Relaxed structures from a DFT study of one In atom on free-standing graphene with a divacancy

They can include metastable forms and reference structures, such as a clean host or a free molecule. Learned potentials proposed many of the starting structures, and made any amorphous part.

A slab (C70In), relaxed in r2SCAN+rVV10:
71
Lattice="14.7285 0 0 -7.3642 12.7552 0 0 0 14" pbc="T T F"
C 12.976 0.011 5.939
C 1.686 1.489 5.897
C 13.845 1.516 5.934
C 4.232 1.71 5.95
C 0.444 2.206 5.899
C 2.949 2.321 5.913
C 0.533 3.716 5.917
C 2.995 3.785 5.901
C 5.47 3.89 5.934
C 1.778 4.488 5.904
C 4.238 4.569 5.907
C 6.7 4.636 5.949
C 1.835 5.956 5.913
C 4.288 6.028 5.9
C 6.731 6.075 5.933
C 0.631 6.683 5.944
C 3.074 6.729 5.904
C 5.527 6.801 5.906
C 3.124 8.189 5.914
C 8.001 8.236 5.948
C 5.584 8.27 5.9
C 1.893 8.868 5.945
C 4.367 8.972 5.903
C 6.829 9.041 5.912
C 4.412 10.436 5.918
C 6.917 10.551 5.894
C -6.481 11.245 5.934
C 5.676 11.268 5.897
C -5.612 12.75 5.931
C 4.288 0.299 5.988
C 6.743 0.349 6.004
C 9.19 0.39 6.012
C 11.633 0.461 5.997
C 6.696 1.773 5.989
C 9.13 1.806 6.019
C 11.527 1.85 6.015
C 5.458 2.462 5.957
C 7.909 2.505 6
C 10.333 2.539 6.024
C 12.782 2.453 5.992
C -1.888 3.865 5.991
C 7.919 3.932 5.984
C 10.366 3.947 6.015
C -0.638 4.522 5.955
C 11.623 4.603 6.006
C 9.15 4.655 5.997
C -3.072 6.016 6.001
C -0.599 5.959 5.964
C 9.178 6.071 5.985
C -1.815 6.687 5.992
C 10.434 6.742 5.999
C 7.962 6.799 5.955
C -1.788 8.104 6.005
C 0.663 8.122 5.961
C -4.26 8.155 6.006
C -3.004 8.812 6.018
C -0.556 8.826 5.995
C 9.25 8.894 5.988
C -2.97 10.219 6.024
C -5.419 10.306 5.99
C -0.547 10.253 6.008
C 1.905 10.296 5.967
C -4.164 10.909 6.011
C -1.768 10.952 6.02
C 0.667 10.985 5.997
C 3.13 11.048 5.959
C -4.27 12.298 5.989
C -1.828 12.369 6.008
C 0.62 12.409 6.007
C 3.075 12.46 5.996
In 7.321 12.668 8.106

A slab (C70In), relaxed in r2SCAN+rVV10:
71
Lattice="14.7285 0 0 -7.3642 12.7552 0 0 0 14" pbc="T T F"
C 12.989 0.019 5.812
C 4.288 0.294 5.796
C 6.743 0.346 5.806
C 9.189 0.387 5.824
C 11.63 0.46 5.825
C 1.683 1.467 5.792
C 13.841 1.495 5.812
C 4.232 1.705 5.794
C 6.695 1.771 5.806
C 9.127 1.806 5.827
C 11.52 1.851 5.845
C 0.451 2.193 5.798
C 2.949 2.312 5.792
C 5.457 2.459 5.798
C 7.906 2.505 5.815
C 10.322 2.543 5.84
C 12.78 2.452 5.824
C 0.535 3.701 5.803
C 2.995 3.777 5.794
C -1.889 3.867 5.824
C 5.47 3.887 5.797
C 7.918 3.931 5.811
C 10.362 3.946 5.827
C -0.636 4.516 5.811
C 1.779 4.48 5.798
C 4.238 4.565 5.794
C 6.699 4.635 5.8
C 11.622 4.602 5.823
C 9.147 4.654 5.815
C -3.071 6.014 5.811
C -0.596 5.953 5.807
C 1.838 5.95 5.8
C 4.291 6.025 5.794
C 6.732 6.073 5.796
C 9.177 6.071 5.805
C -1.813 6.682 5.807
C 0.635 6.679 5.803
C 3.076 6.726 5.798
C 10.435 6.741 5.805
C 5.529 6.801 5.794
C 7.962 6.798 5.797
C -1.785 8.1 5.802
C 0.667 8.117 5.804
C -4.259 8.152 5.798
C 3.129 8.187 5.8
C 8.003 8.236 5.794
C 5.59 8.271 5.794
C -3.001 8.807 5.798
C -0.554 8.822 5.803
C 1.896 8.865 5.804
C 9.252 8.893 5.795
C 4.374 8.973 5.798
C 6.836 9.044 5.792
C -2.969 10.216 5.796
C -0.544 10.25 5.803
C -5.42 10.304 5.795
C 1.909 10.293 5.808
C 4.426 10.44 5.804
C 6.934 10.562 5.792
C -4.159 10.904 5.795
C -1.764 10.949 5.799
C 0.67 10.983 5.808
C 3.134 11.046 5.811
C -6.472 11.247 5.795
C 5.69 11.267 5.799
C -4.27 12.295 5.795
C -1.826 12.366 5.799
C 0.619 12.406 5.812
C 3.07 12.456 5.825
C -5.613 12.735 5.795
In 12.934 1.035 8.208

A slab (C70In), relaxed in r2SCAN+rVV10:
71
Lattice="14.7285 0 0 -7.3642 12.7552 0 0 0 14" pbc="T T F"
C 12.974 0.008 5.939
C 1.685 1.489 5.895
C 13.844 1.514 5.939
C 0.444 2.205 5.897
C 2.949 2.32 5.913
C 0.532 3.716 5.915
C 2.995 3.784 5.898
C 5.469 3.888 5.941
C 1.778 4.487 5.899
C 4.238 4.568 5.908
C 1.835 5.955 5.909
C 4.288 6.027 5.899
C 6.731 6.073 5.941
C 0.631 6.682 5.942
C 3.073 6.728 5.899
C 5.526 6.8 5.908
C 3.124 8.188 5.909
C 5.584 8.269 5.898
C 1.892 8.867 5.942
C 4.367 8.971 5.899
C 6.829 9.04 5.913
C 4.412 10.435 5.916
C 6.917 10.55 5.895
C -6.483 11.242 5.934
C 5.676 11.267 5.897
C -5.613 12.747 5.934
C 4.287 0.297 5.997
C 6.743 0.348 6.017
C 9.19 0.388 6.025
C 11.632 0.459 6.004
C 4.232 1.708 5.956
C 6.695 1.771 6.003
C 9.13 1.805 6.037
C 11.526 1.848 6.03
C 5.457 2.461 5.966
C 7.908 2.504 6.019
C 10.332 2.538 6.044
C 12.782 2.451 6.004
C -1.888 3.863 6.003
C 7.918 3.931 6.002
C 10.366 3.945 6.037
C -0.639 4.521 5.959
C 6.699 4.635 5.961
C 11.622 4.602 6.025
C 9.149 4.653 6.018
C -3.072 6.014 6.018
C -0.6 5.958 5.968
C 9.177 6.07 6.002
C -1.816 6.685 6.003
C 10.434 6.741 6.016
C 7.961 6.798 5.965
C -1.788 8.102 6.015
C 0.662 8.12 5.961
C -4.261 8.154 6.018
C 8 8.235 5.955
C -3.004 8.81 6.029
C -0.557 8.824 6
C 9.25 8.892 5.996
C -2.971 10.218 6.034
C -5.421 10.305 5.995
C -0.547 10.252 6.015
C 1.904 10.295 5.968
C -4.165 10.907 6.019
C -1.768 10.951 6.031
C 0.666 10.984 6.003
C 3.129 11.047 5.959
C -4.271 12.296 5.996
C -1.828 12.367 6.02
C 0.619 12.408 6.018
C 3.074 12.458 6.003
In 0.005 0.006 8.105

A slab (C70In, net moment 1 μB), relaxed in r2SCAN+rVV10:
71
Lattice="14.7285 0 0 -7.3642 12.7552 0 0 0 14" pbc="T T F"
C 4.313 4.612 6.445
C 1.838 6.045 6.448
C 4.295 6.021 6.39
C 3.065 6.734 6.389
C 5.523 6.71 6.439
C 3.047 8.143 6.434
C 3.092 3.932 6.548
C 5.543 3.895 6.498
C 6.773 4.592 6.506
C 6.762 6.007 6.492
C 0.599 6.749 6.497
C 5.5 8.107 6.54
C 0.588 8.163 6.501
C 4.269 8.823 6.529
C 1.818 8.861 6.488
C 6.772 1.771 6.641
C 5.55 2.486 6.602
C 7.999 3.885 6.6
C 1.861 4.649 6.56
C 9.228 4.587 6.647
C -0.623 6.049 6.594
C 9.216 6.005 6.629
C 7.985 6.706 6.583
C -1.854 6.751 6.633
C -1.866 8.169 6.642
C -0.638 8.871 6.593
C -0.643 10.286 6.649
C 1.811 10.269 6.591
C 0.589 10.984 6.634
C 6.753 0.357 6.681
C 4.324 1.794 6.733
C 3.119 2.535 6.739
C 8.004 2.47 6.656
C 10.456 3.881 6.749
C 0.641 3.973 6.744
C -0.609 4.637 6.709
C 11.668 4.609 6.747
C -3.07 6.028 6.681
C 10.431 6.728 6.676
C -4.307 8.147 6.734
C 7.971 8.119 6.687
C 6.721 8.784 6.717
C -3.095 8.875 6.738
C 4.242 10.221 6.717
C 3.037 10.962 6.719
C 0.608 12.399 6.679
C 9.205 0.344 6.755
C 9.226 1.757 6.764
C 10.47 2.454 6.845
C -1.828 3.916 6.816
C 9.19 8.841 6.795
C -3.109 10.302 6.835
C -1.865 10.998 6.758
C -1.844 12.412 6.756
C 4.307 0.38 6.861
C 3.054 12.376 6.855
C 11.689 1.747 7.023
C 1.925 1.878 7.05
C 12.924 2.498 6.993
C 0.668 2.596 6.989
C 6.694 10.161 6.957
C -5.563 10.259 6.97
C 7.901 10.835 7.047
C 5.437 10.878 7.024
C -4.328 11.008 7.012
C 11.649 0.302 7.112
C -0.54 1.924 7.079
C -4.288 12.452 7.115
C 1.984 0.528 7.395
C 5.378 12.224 7.379
In 7.363 12.753 7.611
